Relaxed surfaces of Lu4PbSe3 (Pm-3m)

Miller indices refer to the conventional cell with roughly a = 5.8 Å. A slab's termination, or an adsorbate's site, needn't be the most stable one. Unless it was free, the lattice is the bulk crystal's, which may come from another functional.

A (100) slab (12 Lu, 3 Pb and 9 Se atoms), relaxed in r2SCAN+rVV10 with the first 8 atoms held:
24
Lattice="5.7509 0 0 0 5.7509 0 0 0 29.6171" pbc="T T F"
Pb 0 0 13.371
Lu 2.875 0 13.371
Lu 0 2.875 13.371
Se 2.875 2.875 13.371
Lu 0 0 16.246
Se 2.875 0 16.246
Se 0 2.875 16.246
Lu 2.875 2.875 16.246
Pb 0 0 7.132
Se 2.875 2.875 7.741
Lu 2.875 0 7.826
Lu 0 2.875 7.826
Lu 0 0 10.369
Lu 2.875 2.875 10.534
Se 2.875 0 10.566
Se 0 2.875 10.566
Se 2.875 2.875 18.999
Pb 0 0 19.122
Lu 2.875 0 19.186
Lu 0 2.875 19.186
Lu 2.875 2.875 21.677
Lu 0 0 21.936
Se 2.875 0 22.168
Se 0 2.875 22.168

A (110) slab (12 Lu, 3 Pb and 9 Se atoms), relaxed in r2SCAN+rVV10:
24
Lattice="5.7509 0 0 0 8.1329 0 0 0 27.4394" pbc="T T F"
Se 2.875 1.709 7.689
Lu 0 1.868 8.015
Pb 0 4.444 9.235
Lu 2.875 3.803 9.749
Se 0 8.068 9.792
Lu 2.875 0.181 9.979
Lu 0 2.208 11.588
Se 2.875 6.054 11.644
Lu 0 6.085 11.727
Se 2.875 2.09 11.868
Pb 0 0.123 13.72
Se 0 4.096 13.72
Lu 2.875 4.153 13.72
Lu 2.875 8.05 13.72
Se 2.875 2.09 15.572
Lu 0 6.085 15.712
Se 2.875 6.054 15.796
Lu 0 2.208 15.851
Lu 2.875 0.181 17.461
Se 0 8.068 17.647
Lu 2.875 3.803 17.69
Pb 0 4.444 18.204
Lu 0 1.868 19.425
Se 2.875 1.709 19.751

A (310) slab (24 Lu, 6 Pb and 18 Se atoms), relaxed in r2SCAN+rVV10 with the first 16 atoms held:
48
Lattice="5.7509 0 0 0 18.1858 0 0 0 25.2422" pbc="T T F"
Se 0 5.456 11.257
Lu 2.875 5.456 11.257
Pb 0 14.549 11.257
Lu 2.875 14.549 11.257
Lu 0 2.728 12.166
Se 2.875 2.728 12.166
Lu 0 11.821 12.166
Se 2.875 11.821 12.166
Se 0 0 13.076
Lu 2.875 0 13.076
Pb 0 9.093 13.076
Lu 2.875 9.093 13.076
Lu 0 6.365 13.985
Se 2.875 6.365 13.985
Lu 0 15.458 13.985
Se 2.875 15.458 13.985
Pb 0 7.43 7.155
Se 0 16.121 7.581
Lu 2.875 7.109 7.888
Lu 2.875 16.022 8.094
Se 2.875 13.36 8.426
Se 2.875 4.509 8.62
Lu 0 4.74 8.634
Lu 0 13.544 8.634
Pb 0 1.783 8.964
Se 0 10.887 9.422
Lu 2.875 1.881 9.6
Lu 2.875 10.863 9.657
Lu 0 8.184 10.167
Lu 0 17.343 10.27
Se 2.875 8.16 10.434
Se 2.875 17.3 10.451
Se 0 12.776 14.764
Lu 2.875 12.695 14.856
Pb 0 3.566 15.006
Lu 2.875 3.659 14.982
Lu 0 0.702 15.677
Se 2.875 0.868 15.77
Se 2.875 10.071 15.842
Lu 0 10.151 15.768
Lu 2.875 7.358 16.437
Lu 2.875 16.251 16.558
Se 0 7.567 16.794
Pb 0 16.401 17.189
Lu 0 5.008 17.45
Lu 0 13.502 17.366
Se 2.875 13.55 17.516
Se 2.875 4.881 17.723

A (210) slab (16 Lu, 4 Pb and 12 Se atoms), relaxed in r2SCAN+rVV10 with the first 16 atoms held:
32
Lattice="5.7509 0 0 0 12.8593 0 0 0 24.2415" pbc="T T F"
Pb 0 2.572 10.192
Lu 2.875 2.572 10.192
Lu 0 9.002 10.192
Se 2.875 9.002 10.192
Lu 0 0 11.478
Se 2.875 0 11.478
Se 0 6.43 11.478
Lu 2.875 6.43 11.478
Lu 0 3.858 12.764
Se 2.875 3.858 12.764
Pb 0 10.287 12.764
Lu 2.875 10.287 12.764
Se 0 1.286 14.05
Lu 2.875 1.286 14.05
Lu 0 7.716 14.05
Se 2.875 7.716 14.05
Pb 0 7.816 7.195
Se 2.875 1.05 7.6
Lu 0 0.998 7.837
Lu 2.875 7.558 7.885
Se 0 11.472 8.923
Se 2.875 5.084 8.986
Lu 0 5.364 8.994
Lu 2.875 11.579 9.127
Lu 2.875 5.003 15.212
Lu 0 11.638 15.317
Se 2.875 11.68 15.36
Pb 0 5.304 15.77
Lu 2.875 9.192 16.239
Lu 0 2.489 16.432
Se 2.875 2.498 16.568
Se 0 9.198 16.664

A (320) slab (28 Lu, 7 Pb and 21 Se atoms), relaxed in r2SCAN+rVV10 with the first 20 atoms held:
56
Lattice="5.7509 0 0 0 20.735 0 0 0 26.405" pbc="T T F"
Lu 0 0.798 11.608
Se 2.875 0.798 11.608
Pb 0 11.165 11.608
Lu 2.875 11.165 11.608
Lu 0 4.785 12.405
Se 2.875 4.785 12.405
Se 0 15.153 12.405
Lu 2.875 15.153 12.405
Lu 0 8.773 13.203
Se 2.875 8.773 13.203
Pb 0 19.14 13.203
Lu 2.875 19.14 13.203
Se 0 2.393 14
Lu 2.875 2.393 14
Lu 0 12.76 14
Se 2.875 12.76 14
Pb 0 6.38 14.798
Lu 2.875 6.38 14.798
Lu 0 16.748 14.798
Se 2.875 16.748 14.798
Se 2.875 1.278 7.609
Lu 0 1.254 7.846
Pb 0 15.957 7.938
Se 2.875 5.661 8.473
Lu 0 5.928 8.569
Lu 2.875 15.841 8.728
Lu 0 9.307 9.316
Se 2.875 9.525 9.273
Se 0 19.815 9.276
Lu 2.875 19.897 9.446
Pb 0 3.264 9.844
Lu 2.875 3.207 9.934
Se 2.875 13.512 10.097
Lu 0 13.773 10.078
Lu 0 17.433 10.696
Lu 2.875 7.204 10.828
Se 2.875 17.514 10.905
Se 0 7.139 10.979
Se 2.875 0.07 15.487
Se 0 10.349 15.482
Lu 2.875 10.33 15.568
Lu 0 0.093 15.755
Se 2.875 4.018 16.2
Lu 2.875 14.179 16.288
Lu 0 3.894 16.529
Pb 0 14.506 16.772
Lu 2.875 18.495 16.823
Lu 0 8.028 17.148
Se 0 18.368 17.13
Se 2.875 8.035 17.201
Lu 2.875 1.736 17.687
Lu 0 11.792 17.751
Se 2.875 11.835 17.913
Lu 2.875 5.603 18.346
Pb 0 1.546 18.524
Se 0 5.78 18.79
